Relaxed surfaces of MgZn7Ti8Sc4Ta4O40 (P2)

Miller indices refer to the conventional cell with roughly a = 7.6 Å, b = 9.9 Å, c = 10.2 Å, beta = 90.0°. A slab's termination, or an adsorbate's site, needn't be the most stable one. Unless it was free, the lattice is the bulk crystal's, which may come from another functional.

A (001) slab (2 Mg, 80 O, 8 Sc, 8 Ta, 16 Ti and 14 Zn atoms), relaxed in r2SCAN with the first 64 atoms held:
128
Lattice="7.5785 0 0 0 9.9484 0 0 0 34.0727" pbc="T T F"
Zn 3.775 1.779 12.642
Mg 7.565 1.849 12.642
O 5.607 2.695 12.572
Zn 5.651 6.869 12.579
O 3.775 7.84 12.642
O 7.565 7.808 12.642
O 1.943 2.695 12.713
Zn 1.9 6.869 12.705
O 1.899 5.362 14.016
O 5.644 5.552 14.042
O 7.525 0.435 14.058
O 3.804 0.458 14.085
O 0.024 2.992 14.512
Sc 5.656 3.582 14.491
O 1.881 8.153 14.529
Ti 7.57 8.639 14.466
Ti 3.762 8.656 14.488
Ta 1.878 3.581 14.576
O 5.662 8.193 14.584
O 3.725 3.037 14.703
O 7.515 6.927 15.748
O 1.861 1.756 15.81
Ta 5.667 6.366 15.816
O 3.814 6.93 15.789
Ti 3.781 1.315 15.935
Ti 7.552 1.28 15.899
O 5.675 1.798 15.868
Sc 1.871 6.366 15.914
O 0.015 9.491 16.323
O 3.737 9.506 16.333
O 1.807 4.392 16.354
O 5.693 4.587 16.386
Zn 5.702 3.078 17.7
O 5.678 7.254 17.686
O 3.768 2.128 17.76
O 7.558 2.101 17.76
Zn 1.835 3.078 17.82
O 1.858 7.254 17.834
Zn 3.768 8.156 17.76
Zn 7.558 8.157 17.76
O 1.844 4.587 19.134
O 5.73 4.392 19.167
O 3.8 9.506 19.188
O 7.521 9.491 19.198
Ti 3.756 1.315 19.586
Ti 7.564 1.28 19.621
Sc 5.666 6.366 19.607
O 1.862 1.798 19.653
O 5.676 1.756 19.71
Ta 1.87 6.366 19.704
O 3.723 6.93 19.732
O 0.021 6.927 19.772
O 3.812 3.037 20.818
Ta 5.659 3.581 20.945
O 1.875 8.193 20.937
O 7.512 2.992 21.009
Sc 1.881 3.582 21.03
O 5.656 8.153 20.992
Ti 3.774 8.656 21.032
Ti 7.545 8.639 21.054
O 3.733 0.458 21.435
O 0.012 0.435 21.463
O 5.637 5.362 21.505
O 1.892 5.552 21.479
O 5.677 7.416 7.536
O 0.004 2.271 7.724
O 3.781 2.284 7.702
Zn 5.688 2.832 7.739
O 1.885 7.426 7.68
Zn 3.824 7.99 7.691
Zn 7.528 7.986 7.691
Zn 1.883 2.902 7.8
O 1.87 4.588 8.796
O 5.724 4.386 8.906
O 3.793 9.51 8.911
O 7.558 9.501 8.921
Sc 5.678 6.365 9.318
Ti 0.008 1.282 9.396
Ti 3.769 1.309 9.363
Ta 1.884 6.361 9.414
O 1.883 1.754 9.543
O 0.031 6.889 9.543
O 3.741 6.887 9.534
O 5.686 1.72 9.553
O 3.827 3.063 10.62
Ta 5.672 3.603 10.734
O 1.887 8.189 10.691
O 5.672 8.155 10.741
O 7.525 3.015 10.794
Sc 1.896 3.594 10.821
Ti 3.788 8.649 10.806
Ti 7.56 8.639 10.824
O 3.764 0.433 11.224
O 1.892 5.559 11.209
O 0.012 0.415 11.25
O 5.664 5.375 11.271
Zn 3.73 1.845 22.818
Mg 7.576 1.892 22.833
O 5.59 2.701 22.819
Zn 5.639 6.916 22.756
Zn 1.885 6.865 22.919
O 3.748 7.816 22.884
O 7.564 7.788 22.883
O 1.93 2.722 22.953
O 3.77 0.413 24.23
O 7.531 0.386 24.195
O 5.645 5.483 24.195
O 1.879 5.373 24.274
O 0.014 2.977 24.712
Sc 5.646 3.485 24.834
O 1.867 8.103 24.798
O 5.647 8.168 24.762
Ti 3.748 8.569 24.827
Ti 7.555 8.558 24.802
O 3.701 3.047 24.927
Ta 1.852 3.575 24.947
Ti 3.768 1.196 25.886
Ti 7.531 1.175 25.856
Ta 5.653 6.257 25.872
O 1.839 1.718 26.046
O 5.659 1.691 26.051
Sc 1.856 6.317 26.059
O 3.84 6.887 26.096
O 7.462 6.896 26.078
O 0.002 9.486 26.483
O 3.716 9.496 26.505
O 1.771 4.447 26.61
O 5.683 4.612 26.621

A (001) slab (2 Mg, 80 O, 8 Sc, 8 Ta, 16 Ti and 14 Zn atoms), relaxed in r2SCAN with the first 64 atoms held:
128
Lattice="7.5785 0 0 0 9.9484 0 0 0 34.0694" pbc="T T F"
O 3.768 2.128 12.639
O 7.558 2.101 12.639
Zn 5.702 3.078 12.579
O 5.678 7.254 12.564
Zn 3.768 8.156 12.639
Zn 7.558 8.157 12.639
Zn 1.835 3.078 12.698
O 1.858 7.254 12.713
O 5.73 4.392 14.045
O 1.844 4.587 14.012
O 3.8 9.506 14.066
O 7.521 9.491 14.076
Ti 3.756 1.315 14.464
Ti 7.564 1.28 14.5
O 1.862 1.798 14.531
Sc 5.666 6.366 14.485
O 5.676 1.756 14.588
Ta 1.87 6.366 14.583
O 3.723 6.93 14.61
O 0.021 6.927 14.65
O 3.812 3.037 15.696
Ta 5.659 3.581 15.823
O 1.875 8.193 15.815
O 7.512 2.992 15.887
Sc 1.881 3.582 15.908
O 5.656 8.153 15.87
Ti 7.545 8.639 15.933
Ti 3.774 8.656 15.911
O 0.012 0.435 16.341
O 3.733 0.458 16.314
O 5.637 5.362 16.383
O 1.892 5.552 16.357
O 5.593 2.695 17.686
Zn 5.637 6.869 17.693
Zn 3.761 1.779 17.757
Mg 7.551 1.849 17.757
O 1.929 2.695 17.827
Zn 1.886 6.869 17.82
O 3.761 7.84 17.757
O 7.551 7.808 17.757
O 1.885 5.362 19.13
O 7.511 0.435 19.172
O 3.79 0.458 19.2
O 5.63 5.552 19.156
O 0.011 2.992 19.626
Sc 5.642 3.582 19.605
O 1.867 8.153 19.643
Ti 7.556 8.639 19.581
Ti 3.748 8.656 19.603
Ta 1.864 3.581 19.69
O 5.648 8.193 19.698
O 3.711 3.037 19.817
O 1.847 1.756 20.925
Ta 5.653 6.366 20.931
O 3.8 6.93 20.903
O 7.502 6.927 20.863
Ti 3.767 1.315 21.049
Ti 7.538 1.28 21.014
O 5.661 1.798 20.983
Sc 1.857 6.366 21.028
O 0.001 9.491 21.437
O 3.723 9.506 21.447
O 1.793 4.392 21.468
O 5.679 4.587 21.501
O 5.644 2.533 7.544
Mg 7.537 1.949 7.721
Zn 3.817 1.993 7.68
O 1.92 2.542 7.671
Zn 5.655 7.113 7.729
O 3.762 7.681 7.695
O 7.565 7.659 7.692
Zn 1.884 7.041 7.794
O 1.892 5.36 8.792
O 7.547 0.419 8.902
O 3.778 0.456 8.915
O 5.651 5.557 8.894
Sc 5.657 3.578 9.312
O 0.023 3.029 9.442
Ta 1.882 3.586 9.405
Ti 7.573 8.63 9.362
Ti 3.755 8.667 9.369
O 1.878 8.194 9.529
O 5.659 8.228 9.536
O 3.73 3.072 9.598
O 1.865 1.758 10.685
O 5.673 1.791 10.737
Ta 5.663 6.34 10.719
O 3.814 6.9 10.694
O 7.511 6.903 10.656
Ti 3.78 1.316 10.817
Ti 7.553 1.287 10.8
Sc 1.871 6.355 10.82
O 1.817 4.389 11.204
O 3.751 9.524 11.227
O 7.577 9.511 11.226
O 5.69 4.573 11.268
Zn 5.662 3.031 22.752
O 5.662 7.247 22.813
Zn 0.004 8.091 22.822
Zn 3.714 8.093 22.818
O 7.558 2.134 22.878
O 3.738 2.15 22.873
Zn 1.848 3.087 22.915
O 1.852 7.224 22.958
O 5.644 4.465 24.188
O 3.767 9.544 24.216
O 7.533 9.54 24.215
O 1.865 4.573 24.281
O 5.647 1.777 24.749
Ti 3.746 1.38 24.812
Ti 7.551 1.381 24.796
O 1.862 1.84 24.79
Sc 5.651 6.465 24.828
O 3.702 6.93 24.834
O 0.02 6.923 24.853
Ta 1.861 6.363 24.976
Ta 5.648 3.691 25.864
Ti 3.769 8.759 25.879
Ti 7.532 8.762 25.882
O 3.84 3.05 26.084
O 7.459 3.052 26.073
Sc 1.86 3.614 26.059
O 1.863 8.226 26.066
O 5.649 8.258 26.057
O 0.002 0.459 26.49
O 3.718 0.458 26.493
O 5.649 5.332 26.617
O 1.866 5.483 26.63

A (210) slab (3 Mg, 120 O, 12 Sc, 12 Ta, 24 Ti and 21 Zn atoms), relaxed in r2SCAN with the first 64 atoms held:
192
Lattice="10.2363 0 0 -0.0103 21.2912 0 0 0 24.2932" pbc="T T F"
O 3.218 0.346 11.029
O 7.06 0.388 11.021
O 3.096 5.505 11.034
O 3.155 11.022 10.991
O 6.997 10.985 11.012
O 7.074 16.148 11.037
O 7.12 5.537 11.118
O 3.131 16.179 11.117
O 10.148 20.774 11.281
O 10.226 4.698 11.389
Zn 5.165 9.779 11.44
O 0.057 10.173 11.398
O 10.221 15.313 11.401
Zn 5.108 4.371 11.514
Zn 5.103 15.018 11.513
Zn 5.04 20.452 11.513
Sc 1.831 19.963 11.645
Ti 1.814 3.924 11.693
Ti 8.402 3.918 11.678
Ta 1.921 9.323 11.655
Sc 8.375 9.325 11.666
Ti 1.831 14.547 11.681
Ti 8.375 14.555 11.701
Ta 8.285 19.968 11.655
O 3.699 8.54 11.879
O 3.67 3.137 12.02
O 6.545 3.113 11.956
O 6.479 8.372 11.987
O 3.675 13.745 11.962
O 6.53 13.769 12.025
O 3.726 19.038 12.04
O 6.506 19.235 12.008
O 1.405 2.277 12.271
O 8.811 2.304 12.342
O 1.361 7.666 12.308
O 1.428 12.926 12.343
O 8.778 12.904 12.286
O 1.382 18.118 12.335
O 8.845 18.297 12.27
O 8.824 7.489 12.379
Ti 3.247 1.498 12.599
Ti 6.969 1.504 12.615
Sc 3.259 6.718 12.642
Ta 7.049 6.719 12.645
Ti 3.277 12.117 12.629
Ti 6.928 12.11 12.61
Ta 3.156 17.365 12.648
Sc 6.947 17.367 12.652
Mg 10.226 0.97 12.809
Zn 0.05 6.256 12.844
Zn 10.221 11.681 12.784
Zn 10.155 16.888 12.808
O 5.108 0.734 12.899
O 5.179 5.884 12.948
O 5.103 11.354 12.909
O 5.026 16.541 12.977
O 2.045 10.488 13.188
O 8.346 21.178 13.178
O 8.282 5.014 13.302
O 1.874 5.051 13.285
O 8.16 10.521 13.277
O 1.924 15.656 13.292
O 8.332 15.695 13.28
O 1.849 21.207 13.255
O 10.11 8.462 7.435
O 7.135 3.93 7.518
O 3.072 14.577 7.518
O 0.124 19.072 7.462
O 3.035 20.291 7.501
O 2.911 4.103 7.566
O 3.272 9.437 7.631
O 7.252 9.655 7.577
O 7.35 14.767 7.562
O 6.893 20.091 7.575
O 0.01 13.728 7.749
O 10.21 3.095 7.789
O 3.676 17.818 7.985
O 6.542 7.212 8.092
Sc 1.819 8.032 8.053
Ta 8.372 8.126 8.111
Sc 8.395 18.7 8.052
Ta 1.884 18.784 8.087
Zn 5.177 19.061 8.061
O 3.679 1.75 8.245
Ti 1.725 2.704 8.236
Ti 8.339 2.712 8.226
Zn 5.166 2.988 8.201
Zn 5.025 8.436 8.154
O 6.529 12.437 8.215
Ti 1.84 13.361 8.236
Zn 5.013 13.656 8.156
O 6.514 17.562 8.237
O 3.709 6.923 8.285
O 3.672 12.32 8.34
Ti 8.516 13.348 8.256
O 6.529 1.682 8.4
O 8.722 0.862 8.594
O 8.76 6.317 8.721
O 1.444 11.546 8.679
O 1.472 0.967 8.847
O 1.481 17.014 8.798
Sc 6.949 5.384 8.934
O 1.381 6.195 8.851
O 8.76 11.631 8.907
Sc 3.27 16.026 8.917
O 8.828 16.886 8.899
Ti 6.969 0.024 8.97
Ti 3.286 0.148 8.965
Ta 3.124 5.321 9.025
Ti 3.173 10.725 8.976
Ti 6.935 10.871 8.97
Ta 7.093 15.971 9.012
Zn 10.179 0.049 9.444
O 5.004 4.548 9.418
O 5.176 10.007 9.398
Mg 0.006 10.428 9.392
O 5.215 15.196 9.389
O 5.042 20.615 9.42
Zn 10.109 5.201 9.469
Zn 0.109 15.955 9.555
O 8.617 9.028 9.69
O 1.72 9.151 9.696
O 1.868 19.717 9.664
O 8.289 19.78 9.708
O 1.845 3.659 9.785
O 8.39 3.691 9.761
O 8.375 14.325 9.792
O 1.825 14.355 9.763
O 3.228 1.701 14.509
O 6.973 1.697 14.531
O 3.198 12.37 14.535
O 7.018 12.405 14.509
O 6.945 6.923 14.595
O 3.479 7.035 14.611
O 3.217 17.513 14.603
O 6.922 17.602 14.639
Zn 5.206 0.05 14.714
Zn 5.11 5.398 14.829
Zn 5.006 15.965 14.826
O 0.043 6.037 14.907
O 10.134 11.479 14.853
O 10.144 16.735 14.887
O 0.089 0.873 14.956
Zn 5.003 11.006 14.996
Ta 1.948 0.065 15.288
Ti 8.315 5.367 15.341
Sc 1.817 10.639 15.34
Ta 8.268 10.71 15.257
Ti 8.372 15.911 15.328
Ti 1.819 15.984 15.331
Sc 8.383 0.027 15.392
O 3.605 4.387 15.391
Ti 1.803 5.185 15.353
O 6.542 15.059 15.447
O 3.669 20.424 15.354
O 6.505 9.912 15.53
O 6.588 20.323 15.464
O 6.57 4.525 15.647
O 3.646 9.751 15.564
O 3.575 15.153 15.751
O 1.342 14.326 15.859
O 8.768 3.74 15.974
O 8.84 9.102 15.983
Ti 6.865 13.347 16.044
Ti 3.379 2.663 16.059
Ti 6.963 2.683 16.063
O 1.407 3.612 16.123
Ti 3.132 13.32 16.067
O 8.776 14.347 16.069
O 1.372 19.762 16.066
Zn 10.116 2.418 16.159
Zn 10.158 7.609 16.175
Ta 3.277 7.945 16.186
Sc 6.917 8.024 16.248
O 1.432 8.837 16.229
Mg 10.204 12.977 16.249
Zn 0.033 18.272 16.234
Sc 3.259 18.622 16.244
Ta 6.972 18.557 16.207
O 8.766 19.523 16.316
O 5.093 12.83 16.395
O 5.119 2.319 16.53
O 2.134 6.394 16.721
O 8.396 6.617 16.707
O 8.185 11.992 16.704
O 1.762 17.226 16.713
O 2.247 1.247 16.753
O 8.161 1.471 16.803
O 1.931 12.105 16.789
O 8.122 17.061 16.797
O 4.987 7.69 16.929
O 5.224 18.308 16.868

A (012) slab (3 Mg, 120 O, 12 Sc, 12 Ta, 24 Ti and 21 Zn atoms), relaxed in r2SCAN with the first 88 atoms held:
192
Lattice="7.5785 0 0 0.0139 22.3755 0 0 0 29.085" pbc="T T F"
O 1.821 11.053 11.798
O 5.707 11.212 11.917
O 1.894 15.233 11.896
Zn 3.789 19.274 11.854
Mg 7.579 19.336 11.886
O 3.782 8.397 12.013
O 7.572 8.373 12.001
O 5.676 15.244 11.963
O 7.535 5.44 12.109
O 3.814 5.458 12.107
Ti 3.776 15.699 12.09
Ti 7.584 15.694 12.063
Ta 5.681 13.055 12.224
O 5.621 20.121 12.21
O 5.651 0.713 12.271
O 1.906 0.894 12.335
Sc 1.885 13.011 12.31
O 1.957 20.057 12.335
Zn 5.716 9.269 12.395
O 7.529 13.585 12.42
Zn 1.849 9.214 12.501
O 3.828 13.569 12.457
O 3.818 17.44 12.533
O 7.539 17.432 12.497
O 5.67 3.43 13.092
O 1.889 3.491 13.062
Ti 3.77 6.84 13.265
Ti 7.578 6.792 13.28
Ti 7.559 3.834 13.37
Ti 3.788 3.859 13.358
O 1.876 7.238 13.545
O 5.69 7.175 13.577
Zn 5.651 1.454 14.126
O 0.029 15.602 14.103
O 3.751 15.611 14.119
O 0.038 19.498 14.071
Zn 1.9 1.397 14.239
O 5.744 9.767 14.3
O 5.692 12.989 14.293
O 3.739 19.451 14.262
Sc 5.67 20.032 14.323
O 1.857 9.955 14.36
O 1.872 12.921 14.424
Ta 1.892 19.992 14.397
O 0.026 5.198 14.532
O 3.747 5.231 14.517
Ti 7.566 17.341 14.522
O 3.775 2.289 14.627
O 7.565 2.26 14.612
Ti 3.795 17.356 14.57
O 1.875 17.805 14.661
O 5.689 17.816 14.731
O 1.913 21.832 14.714
Zn 3.782 13.758 14.771
Zn 7.572 13.758 14.772
O 5.658 21.989 14.825
O 3.826 7.807 15.148
O 7.526 7.679 15.298
Ta 5.673 8.232 15.51
Sc 1.895 8.194 15.586
Sc 5.68 11.321 15.594
Ta 1.884 11.277 15.681
O 0.035 11.744 15.998
O 3.737 11.765 15.963
O 1.821 19.9 16.349
O 1.881 1.704 16.447
Zn 3.775 5.745 16.405
Mg 7.565 5.807 16.437
O 5.662 1.715 16.515
O 5.707 20.058 16.468
Ti 3.762 2.17 16.641
Ti 7.57 2.165 16.614
O 3.782 17.244 16.565
O 7.572 17.22 16.552
O 3.814 14.305 16.658
O 7.535 14.287 16.66
O 5.607 6.592 16.761
O 5.651 9.559 16.823
Ta 5.681 21.902 16.775
O 1.943 6.527 16.886
O 1.906 9.741 16.886
Zn 5.716 18.115 16.946
Sc 1.885 21.857 16.862
O 3.814 0.04 17.008
O 7.515 0.056 16.971
O 7.525 3.903 17.049
O 3.804 3.911 17.084
Zn 1.849 18.061 17.052
O 0.016 18.796 7.585
O 3.78 18.805 7.576
O 0.021 21.868 7.715
O 3.788 21.881 7.695
Zn 5.699 22.369 7.973
Zn 1.884 0.052 8.094
O 1.896 16.753 8.559
O 5.682 16.778 8.556
Ti 0.023 20.227 8.721
Ti 3.777 20.257 8.703
Ti 3.785 17.403 8.755
Ti 7.588 17.393 8.767
O 5.698 20.537 9.06
O 1.897 20.577 9.079
O 0.086 10.669 9.328
O 3.678 10.662 9.368
O 3.793 6.909 9.526
O 7.557 6.896 9.51
O 5.714 0.907 9.701
O 1.874 1.149 9.733
Zn 5.673 15.13 9.725
Sc 5.675 11.156 9.826
Zn 1.901 15.111 9.755
O 5.679 4.266 9.924
Ta 1.872 11.113 9.913
O 1.896 12.971 9.994
O 0.031 18.609 10.031
O 3.769 18.63 10.013
O 1.88 4.2 10.059
Zn 3.841 4.977 10.144
Zn 7.517 4.969 10.135
Ti 3.786 8.475 10.11
Ti 7.563 8.46 10.096
O 1.88 8.982 10.076
O 5.678 9.061 10.11
O 7.568 15.643 10.116
O 3.794 15.663 10.132
O 5.663 13.118 10.21
O 3.844 21.286 10.615
O 7.534 21.185 10.744
Sc 5.677 2.556 10.958
Ta 5.683 21.776 10.972
Ta 1.885 2.504 11.064
Sc 1.911 21.746 11.069
O 0.034 2.845 11.512
O 3.738 2.867 11.495
O 5.671 12.278 17.648
O 1.89 12.363 17.582
Ti 3.782 12.846 17.865
Ti 7.567 12.802 17.86
Ti 7.566 15.717 17.889
Ti 3.754 15.759 17.89
O 5.687 16.036 18.091
O 1.873 16.101 18.065
Zn 5.659 10.425 18.616
O 0.027 5.973 18.668
Zn 1.896 10.316 18.737
O 3.757 2.086 18.79
O 7.571 2.083 18.763
O 5.758 18.646 18.845
O 5.69 21.897 18.83
Ti 3.792 3.865 18.949
Ti 7.546 3.856 18.912
O 3.72 5.935 18.885
O 1.84 18.858 18.876
O 1.879 21.913 18.918
Sc 5.663 6.486 19.041
Ta 1.869 6.476 19.116
O 0.035 11.124 19.124
O 3.734 11.146 19.138
O 0.018 14.071 19.088
O 3.749 14.118 19.095
Zn 3.759 0.06 19.242
Zn 7.569 0.067 19.25
O 1.855 4.24 19.288
O 5.675 4.233 19.314
O 1.905 8.372 19.312
O 5.67 8.546 19.357
O 3.809 16.785 19.597
O 7.537 16.592 19.76
Ta 5.661 17.02 20.152
Sc 5.694 20.047 20.188
Ta 1.882 20.072 20.237
Sc 1.901 17.011 20.286
O 3.706 20.788 20.437
O 0.077 20.809 20.486
O 1.785 6.514 20.975
O 5.674 10.655 21.009
Ti 3.762 11.103 21.037
Ti 7.582 11.12 21.028
Mg 0.035 14.6 21.022
O 5.704 6.712 21.09
O 1.88 10.547 21.089
Zn 3.71 14.544 21.126
Ta 5.677 8.543 21.24
O 5.586 15.364 21.152
O 1.93 15.316 21.263
Sc 1.872 8.482 21.375
O 5.658 18.406 21.37
O 1.897 18.713 21.462
O 7.585 12.686 21.633
O 3.765 12.657 21.678
O 3.877 8.984 21.82
O 7.465 9.005 21.831

A (100) slab (2 Mg, 80 O, 8 Sc, 8 Ta, 16 Ti and 14 Zn atoms), relaxed in r2SCAN with the first 64 atoms held:
128
Lattice="9.9484 0 0 0 10.2363 0 0 0 28.2725" pbc="T T F"
O 4.392 3.699 11.233
Zn 6.869 0.05 11.321
O 5.362 1.361 11.322
Ta 3.581 1.921 11.302
O 8.153 1.874 11.304
O 1.756 3.155 11.286
Sc 6.366 3.259 11.297
Zn 3.078 5.165 11.263
O 7.254 5.179 11.287
O 4.587 6.479 11.274
O 1.798 6.997 11.293
Ta 6.366 7.049 11.3
O 8.193 8.282 11.307
Sc 3.582 8.375 11.313
O 5.552 8.824 11.326
O 2.695 0.057 11.365
O 3.037 2.045 13.149
O 0.458 1.428 13.227
Ti 8.656 1.831 13.186
O 6.93 3.131 13.239
Ti 1.315 3.277 13.207
O 9.506 3.675 13.163
O 2.128 5.103 13.197
Zn 8.156 5.103 13.197
O 9.506 6.53 13.23
Ti 1.315 6.928 13.187
O 6.93 7.074 13.154
O 3.037 8.16 13.244
Ti 8.656 8.375 13.207
O 0.458 8.778 13.166
Zn 1.779 10.221 13.197
O 7.84 10.221 13.197
O 2.695 10.148 15.029
O 5.552 1.382 15.067
Sc 3.582 1.831 15.08
O 8.193 1.924 15.086
O 1.798 3.208 15.101
Ta 6.366 3.156 15.093
O 4.587 3.726 15.12
Zn 3.078 5.04 15.13
O 7.254 5.026 15.106
Sc 6.366 6.947 15.097
O 1.756 7.05 15.107
Ta 3.581 8.285 15.092
O 8.153 8.332 15.089
O 5.362 8.845 15.071
Zn 6.869 10.155 15.072
O 4.392 6.506 15.16
O 0.435 1.395 16.948
O 6.927 3.086 16.941
O 2.992 8.346 16.945
O 2.992 1.849 17.027
Ti 8.639 1.803 16.994
Ti 1.28 3.236 16.977
O 9.491 3.66 17.02
O 2.101 5.098 16.986
Zn 8.157 5.098 16.986
O 9.491 6.535 16.952
Ti 1.28 6.959 16.994
O 6.927 7.109 17.031
Ti 8.639 8.392 16.978
O 0.435 8.8 17.024
Mg 1.849 10.216 16.986
O 7.808 10.216 16.986
O 5.567 1.486 7.016
O 6.985 4.94 6.994
O 4.395 6.55 7.232
O 2.859 10.11 7.192
O 5.365 8.803 7.402
Sc 3.571 1.856 7.472
Sc 6.419 6.949 7.461
O 8.029 1.927 7.582
Ta 6.48 3.225 7.555
O 2.032 3.256 7.58
O 1.912 7.173 7.59
Ta 3.497 8.362 7.564
O 7.967 8.406 7.565
Zn 6.753 10.218 7.632
O 4.631 3.65 7.751
Zn 3.27 5.064 7.807
O 9.481 6.553 9.246
O 0.457 1.41 9.284
Ti 1.354 3.225 9.288
O 9.525 3.663 9.337
Ti 1.263 7.008 9.346
Ti 8.588 8.411 9.284
O 3.059 1.73 9.409
Ti 8.659 1.84 9.35
O 6.922 3.301 9.366
O 2.133 5.146 9.446
O 6.879 6.967 9.404
O 3.149 8.516 9.371
O 0.444 8.809 9.389
Mg 1.817 0.006 9.473
O 7.755 0.012 9.455
Zn 8.334 5.105 9.682
O 1.701 3.119 18.823
Zn 3.123 5.167 18.835
O 1.789 6.991 18.84
O 8.243 8.268 18.842
O 2.659 0.04 18.947
Zn 6.825 0.049 18.901
O 8.164 1.844 18.853
Ta 3.563 1.914 18.95
O 4.381 3.68 18.882
O 7.27 5.159 18.873
O 4.592 6.475 18.928
Ta 6.372 7.05 18.938
O 5.346 1.348 18.969
Sc 6.388 3.236 19.01
Sc 3.548 8.364 19.041
O 5.555 8.81 18.964
O 9.457 3.751 20.539
Zn 8.41 5.357 20.544
Zn 1.505 0.243 20.564
Ti 1.301 3.334 20.61
Ti 8.647 8.445 20.627
O 0.483 8.862 20.56
Ti 8.498 1.899 20.668
O 2.858 2.053 20.731
O 1.971 5.079 20.729
Ti 1.443 7.001 20.658
O 7.101 7.111 20.718
O 7.978 10.197 20.77
O 7.049 2.891 20.929
O 2.893 7.978 20.948
O 0.373 1.636 21.247
O 9.575 6.737 21.24
